Crystal record: AlGaSTe2 (Cc)

This crystal was derived from Ga2STe2 (Imm2; itself a constructed crystal) by replacing 50% of the Ga by Al in an ordered pattern.

Method
The geometry is from r2SCAN (our DFT code, 500 eV cutoff) under symmetry constraints. Single-point runs followed with the hybrid HSE06 (our DFT code). Values from PBEsol (our DFT code) follow a separate relaxation.

Computing times, on virtual CPUs of a shared AMD EPYC server
Method | k-points | One run
r2SCAN (our DFT code) | 4×4×4 | 91 s on 1 CPU
PBEsol (our DFT code) | 4×4×4 | 41 s on 1 CPU
r2SCAN (our DFT code, second run) | 4×4×4 | 48 s on 1 CPU
TASK (GPAW) | 4×4×4 | not given
DD-RSH-CAM (VASP) | 2×2×2 | not given
HSE06 (our DFT code) | 2×2×2 | 59 s on 1 CPU
One run is the wall time to compute the 10-atom cell from scratch, at fixed geometry with those k-points, plus any analysis of its bands, orbitals and charges, which differs between methods. One run of DD-RSH-CAM (VASP) leaves out the run for its permittivity.

Spin-orbit coupling is left out of the properties listed below, though the crystal holds Te. The formation energy's elemental references include the S8 molecule.

Structure
The crystal is monoclinic (Cc). Its primitive cell in extended XYZ format, in Å:
10
Lattice="2.07 -6.0197 2.9536 -2.07 -6.0197 -2.9536 4.1411 0 -5.908" pbc="T T T"
S 2.072 -6.012 1.682
S 2.073 -6.027 -4.225
Al 2.074 -7.821 -2.952
Al 0.003 -10.238 0.002
Ga 4.135 -1.817 -5.897
Ga 2.065 -4.203 -2.943
Te 2.077 -10.14 -4.231
Te -0.006 -4.136 -1.263
Te 0.007 -7.919 -1.277
Te 2.065 -1.883 -4.217

Stability
At 0 K, r2SCAN finds no imaginary vibration at the zone centre.

Properties
Band gap (eV): r2SCAN gives 2.13, HSE06 gives 2.64, PBEsol gives 1.61
Formation energy (eV/atom): r2SCAN gives −0.642, PBEsol gives −0.481
Volume per atom (Å³): r2SCAN gives 29.45, PBEsol gives 28.19
Mean static permittivity: r2SCAN gives 9.8, PBEsol gives 11.4
Bulk modulus (GPa): PBEsol gives 26
Harmonic-mean electron mass (m_e): r2SCAN gives 0.368, PBEsol gives 0.333

In r2SCAN the gap is indirect; the valence edge is mainly S p and Te p; the conduction edge is mainly Ga s and Te p.